Relaxed surfaces of SbMg2K3O6 (C2/m)

Miller indices refer to the conventional cell with roughly a = 5.4 Å, b = 9.4 Å, c = 6.5 Å, beta = 106.3°. A slab's termination, or an adsorbate's site, needn't be the most stable one. Unless it was free, the lattice is the bulk crystal's, which may come from another functional.

A (131) slab (15 K, 10 Mg, 30 O and 5 Sb atoms), relaxed in r2SCAN+rVV10:
60
Lattice="7.7056 0 0 3.8656 8.5845 0 0 0 25.4944" pbc="T T F"
K 1.862 0.825 7.465
K 8.5 3.755 7.718
K 7.103 6.612 7.694
O 4.476 7.146 7.843
O 6.915 1.498 7.865
O 5.766 4.137 7.928
O 4.502 0.411 8.178
O 3.329 3.079 8.162
Mg 3.936 5.251 8.22
Mg 10.39 7.986 8.217
Sb 5.152 2.291 8.256
O 9.619 6.003 8.383
O 5.134 2.275 10.2
K 7.787 1.721 10.34
O 3.746 5.17 10.268
K 5.219 7.449 10.308
O 10.238 7.916 10.273
Mg 4.444 0.243 10.44
Sb 9.599 5.991 10.397
Mg 3.153 3.136 10.451
O 8.968 4.08 10.539
K 6.407 4.619 10.46
O 7.767 6.802 10.547
O 2.557 1.138 10.725
O 9.62 5.995 12.417
O 4.391 0.319 12.586
O 3.185 3.049 12.582
Sb 2.552 1.136 12.747
K 5.812 2.546 12.721
Mg 8.979 3.998 12.746
K 4.485 5.428 12.747
Mg 7.696 6.858 12.748
K 10.863 8.311 12.774
O 8.419 1.953 12.908
O 5.784 7.808 12.913
O 7.055 4.861 13.078
O 2.547 1.134 14.769
O 8.908 4.054 14.947
K 10.268 6.238 15.034
O 7.707 6.776 14.955
Mg 5.816 7.721 15.043
Mg 8.365 2.029 15.054
Sb 7.075 4.865 15.097
K 5.022 0.551 15.154
O 6.437 2.94 15.222
K 3.75 3.408 15.187
O 5.223 5.687 15.227
O 11.541 8.581 15.294
O 7.055 4.853 17.111
Sb 11.523 8.565 17.238
O 8.308 1.861 17.317
Mg 6.285 2.871 17.277
Mg 5.033 5.606 17.275
O 5.64 7.778 17.332
O 5.895 0.774 17.63
O 3.203 6.72 17.566
O 4.493 3.71 17.652
K 9.572 4.244 17.801
K 8.175 7.102 17.777
K 3.242 1.447 18.029

A (10-1) slab (15 K, 10 Mg, 30 O and 5 Sb atoms), relaxed in r2SCAN+rVV10:
60
Lattice="7.0399 0 0 0 9.4116 0 0 0 25.4643" pbc="T T F"
K 2.016 4.706 7.536
K 2.046 1.571 7.685
K 2.046 7.841 7.685
O 4.2 0 7.887
O 4.284 3.268 7.873
O 4.284 6.144 7.873
Mg 5.498 1.499 8.213
O 6.928 3.247 8.176
O 6.928 6.164 8.176
Mg 5.498 7.912 8.213
Sb 5.575 4.706 8.257
O 7.034 0 8.367
O 5.59 4.706 10.2
O 5.697 1.506 10.258
K 3.412 3.058 10.344
K 3.412 6.353 10.344
O 5.697 7.906 10.258
Sb 0.017 0 10.383
K 3.496 0 10.402
Mg 0.029 3.117 10.431
Mg 0.029 6.294 10.431
O 1.36 1.489 10.536
O 1.36 7.923 10.536
O 1.409 4.706 10.701
O 7.022 0 12.403
O 0.052 3.215 12.564
O 0.052 6.197 12.564
Mg 1.399 1.558 12.732
K 4.919 1.637 12.732
Sb 1.399 4.706 12.732
K 4.919 4.706 12.732
K 4.919 7.774 12.732
Mg 1.399 7.853 12.732
O 2.746 3.215 12.9
O 2.746 6.197 12.9
O 2.815 0 13.061
O 1.388 4.706 14.763
O 1.438 1.489 14.928
O 1.438 7.923 14.928
Mg 2.769 3.117 15.034
Mg 2.769 6.294 15.034
Sb 2.781 0 15.081
K 6.342 0 15.062
K 6.425 3.058 15.121
K 6.425 6.353 15.121
O 4.14 1.506 15.206
O 4.14 7.906 15.206
O 4.247 4.706 15.265
O 2.803 0 17.097
Sb 4.263 4.706 17.207
Mg 4.34 1.499 17.251
O 2.91 3.247 17.288
O 2.91 6.164 17.288
Mg 4.34 7.912 17.251
O 5.637 0 17.578
O 5.554 3.268 17.592
O 5.554 6.144 17.592
K 0.751 1.571 17.779
K 0.751 7.841 17.779
K 0.781 4.706 17.929

A (001) slab (12 K, 8 Mg, 24 O and 4 Sb atoms), relaxed in r2SCAN+rVV10:
48
Lattice="5.4323 0 0 -0.0085 9.4042 0 0 0 27.6257" pbc="T T F"
K 0.966 1.594 8.036
K 0.646 4.93 8.043
K 2.886 7.867 8.074
O 4.589 1.449 9.704
O 1.811 3.264 9.656
O 4.415 4.729 9.731
O 1.871 6.227 9.733
O 1.721 9.376 9.731
O 4.582 7.896 9.771
Mg 2.745 1.56 10.742
Mg 5.403 3.132 10.777
Sb 2.714 4.71 10.752
Mg 5.411 6.293 10.811
Sb 5.423 9.385 10.784
Mg 2.704 7.829 10.928
O 0.859 1.477 11.847
O 3.554 3.206 11.816
O 1.001 4.703 11.836
O 3.552 6.169 11.906
O 0.848 7.924 11.904
O 3.713 9.4 11.881
K 4.474 1.583 13.793
K 1.806 3.124 13.763
K 4.583 4.669 13.788
K 1.74 6.294 13.838
K 1.849 9.38 13.833
K 4.517 7.839 13.863
O 2.61 1.563 15.744
O 0.042 3.039 15.721
O 2.771 4.794 15.72
O 0.041 0.082 15.778
O 5.322 6.26 15.79
O 2.769 7.757 15.81
Mg 3.619 3.134 16.697
Sb 0.9 1.578 16.841
Mg 0.912 4.67 16.814
Mg 0.92 7.831 16.849
Mg 3.587 -0.001 16.884
Sb 3.609 6.254 16.874
O 1.742 0.11 17.922
O 4.602 1.587 17.895
O 1.741 3.068 17.855
O 4.452 4.736 17.893
O 1.908 6.234 17.895
O 4.512 7.699 17.97
K 3.437 3.096 19.552
K 0.244 6.033 19.583
K 5.357 9.369 19.589

A (010) slab (9 K, 6 Mg, 18 O and 3 Sb atoms), relaxed in r2SCAN+rVV10:
36
Lattice="5.4281 0 0 -1.7997 6.0329 0 0 0 28.2433" pbc="T T F"
K -0.9 3.016 7.405
O 1.015 1.015 7.944
O 2.613 5.017 7.944
Mg 2.714 0 8.203
Sb 0 0 9.342
K 1.814 3.016 9.299
O 3.773 1.185 9.384
O -0.145 4.848 9.384
O 0.889 1.026 10.865
O 2.739 5.007 10.865
K -0.9 3.016 11.021
Mg 2.714 0 11.056
K 1.814 3.016 12.442
Mg 0 0 12.534
O 3.576 1.069 12.643
O 0.052 4.964 12.643
Sb 2.714 0 14.122
O 1.012 1.086 14.122
K -0.9 3.016 14.122
O 2.616 4.947 14.122
O 3.576 1.069 15.601
O 0.052 4.964 15.601
Mg 0 0 15.71
K 1.814 3.016 15.801
Mg 2.714 0 17.187
K -0.9 3.016 17.222
O 0.889 1.026 17.379
O 2.739 5.007 17.379
Sb 0 0 18.901
O 3.773 1.185 18.859
K 1.814 3.016 18.944
O -0.145 4.848 18.859
Mg 2.714 0 20.041
O 1.015 1.015 20.299
O 2.613 5.017 20.299
K -0.9 3.016 20.838

A (131) slab (24 K, 16 Mg, 48 O and 8 Sb atoms), relaxed in r2SCAN+rVV10 with the first 32 atoms held:
96
Lattice="7.7056 0 0 3.8656 8.5845 0 0 0 32.4832" pbc="T T F"
K 10.869 8.308 12.797
O 8.413 1.943 12.932
O 5.771 7.809 12.923
O 7.031 4.85 13.055
O 2.582 1.146 14.769
O 8.906 4.054 14.892
O 7.708 6.772 14.901
K 10.315 6.273 15.027
K 5.129 0.568 15.077
Mg 8.34 1.999 15.078
K 3.808 3.448 15.127
Sb 7.061 4.86 15.077
Mg 5.783 7.721 15.075
O 6.415 2.948 15.253
O 5.217 5.667 15.261
O 11.541 8.574 15.385
O 7.092 4.871 17.098
O 8.352 1.912 17.23
O 5.71 7.778 17.222
Sb 0 0 17.406
K 3.254 1.412 17.356
Mg 6.427 2.861 17.405
K 1.933 4.292 17.406
Mg 5.144 5.724 17.408
K 8.317 7.172 17.456
O 5.861 0.807 17.591
O 3.219 6.673 17.583
O 4.479 3.714 17.714
O 0.031 0.01 19.428
O 6.354 2.918 19.552
O 5.156 5.636 19.56
K 7.764 5.136 19.686
K 1.852 0.823 7.468
K 8.498 3.754 7.719
K 7.099 6.614 7.691
O 4.473 7.146 7.845
O 6.911 1.497 7.869
O 5.76 4.135 7.921
O 4.497 0.41 8.179
O 3.323 3.077 8.162
Mg 3.931 5.25 8.22
Mg 10.387 7.986 8.222
Sb 5.147 2.29 8.254
O 9.616 6.004 8.387
O 5.13 2.277 10.198
K 7.783 1.72 10.345
O 3.744 5.169 10.267
K 5.218 7.451 10.307
O 10.239 7.917 10.28
Mg 4.44 0.242 10.441
K 6.407 4.621 10.444
Sb 9.597 5.992 10.401
Mg 3.149 3.136 10.452
O 8.966 4.079 10.542
O 7.764 6.802 10.546
O 2.548 1.14 10.729
O 9.619 5.996 12.418
O 4.388 0.319 12.573
O 3.187 3.048 12.583
K 5.819 2.546 12.699
K 4.487 5.445 12.733
Sb 2.55 1.134 12.753
Mg 8.974 3.996 12.751
Mg 7.689 6.857 12.752
Mg 5.793 0.865 19.732
Sb 4.512 3.727 19.73
Mg 3.238 6.588 19.732
K 6.44 8 19.75
K 1.243 2.314 19.784
O 3.875 1.812 19.9
O 2.674 4.542 19.91
O 9.014 7.449 20.066
O 4.513 3.72 21.754
O 5.801 0.781 21.941
O 3.163 6.642 21.937
K 0.654 0.239 22.039
Mg 3.912 1.725 22.031
Mg 2.622 4.618 22.042
K 6.984 3.14 22.138
Sb 9.036 7.453 22.083
O 8.394 5.528 22.203
K 5.709 5.994 22.176
O 7.183 8.276 22.216
O 1.932 2.583 22.285
O 9.017 7.44 24.096
Sb 1.915 2.57 24.229
O 3.739 1.784 24.321
O 2.564 4.451 24.304
Mg 8.246 5.459 24.261
Mg 6.996 8.194 24.263
O 1.302 0.726 24.562
O 7.856 3.363 24.615
O 6.455 6.299 24.639
K 6.269 1.106 24.764
K 3.828 6.831 24.793
K 5.209 4.037 25.016

A (10-1) slab (24 K, 16 Mg, 48 O and 8 Sb atoms), relaxed in r2SCAN+rVV10 with the first 30 atoms held:
96
Lattice="7.0399 0 0 0 9.4116 0 0 0 32.4416" pbc="T T F"
O 2.757 3.22 12.921
O 2.757 6.191 12.921
O 2.846 0 13.033
O 1.351 4.706 14.757
O 1.439 1.485 14.869
O 1.439 7.926 14.869
Sb 2.798 0 15.058
K 6.318 0 15.058
Mg 2.798 3.139 15.058
K 6.318 3.07 15.058
Mg 2.798 6.272 15.058
K 6.318 6.342 15.058
O 4.156 1.485 15.247
O 4.156 7.926 15.247
O 4.245 4.706 15.358
O 2.749 0 17.083
O 2.838 3.22 17.195
O 2.838 6.191 17.195
K 0.676 1.636 17.384
Mg 4.196 1.566 17.384
K 0.676 4.706 17.384
Sb 4.196 4.706 17.384
K 0.676 7.776 17.384
Mg 4.196 7.845 17.384
O 5.555 3.22 17.573
O 5.555 6.191 17.573
O 5.643 0 17.684
O 4.148 4.706 19.409
O 4.237 1.485 19.521
O 4.237 7.926 19.521
K 2.018 4.706 7.547
K 2.05 1.571 7.682
K 2.05 7.84 7.682
O 4.207 0 7.879
O 4.285 3.267 7.877
O 4.285 6.144 7.877
Mg 5.502 1.499 8.212
O 6.929 3.248 8.179
O 6.929 6.164 8.179
Mg 5.502 7.912 8.212
Sb 5.576 4.706 8.262
O 0 0 8.369
O 5.592 4.706 10.204
O 5.699 1.505 10.257
K 3.414 3.057 10.349
K 3.414 6.355 10.349
O 5.699 7.907 10.257
Sb 0.02 0 10.385
K 3.495 0 10.386
Mg 0.033 3.118 10.432
Mg 0.033 6.294 10.432
O 1.362 1.489 10.537
O 1.362 7.923 10.537
O 1.42 4.706 10.703
O 7.021 0 12.407
O 0.054 3.216 12.552
O 0.054 6.196 12.552
Mg 1.405 1.562 12.734
K 4.913 1.636 12.719
Sb 1.401 4.706 12.737
K 4.911 4.706 12.739
Mg 1.405 7.85 12.734
K 4.913 7.776 12.719
K 2.083 0 19.702
Sb 5.593 0 19.704
K 2.081 3.07 19.723
Mg 5.589 3.144 19.707
K 2.081 6.342 19.723
Mg 5.589 6.268 19.707
O 6.94 1.49 19.889
O 6.94 7.922 19.889
O 7.013 4.706 20.034
O 5.574 0 21.738
O 5.632 3.217 21.904
O 5.632 6.195 21.904
Mg 6.961 1.588 22.009
Mg 6.961 7.824 22.009
K 3.58 1.649 22.093
K 3.499 4.706 22.055
Sb 6.974 4.706 22.056
K 3.58 7.763 22.093
O 1.402 0 22.237
O 1.295 3.201 22.184
O 1.295 6.211 22.184
O 6.994 4.706 24.072
Sb 1.419 0 24.18
Mg 1.492 3.206 24.229
Mg 1.492 6.205 24.229
O 0.065 1.458 24.262
O 0.065 7.953 24.262
O 2.709 1.438 24.565
O 2.787 4.706 24.563
O 2.709 7.973 24.565
K 4.944 3.135 24.759
K 4.944 6.277 24.759
K 4.976 0 24.894
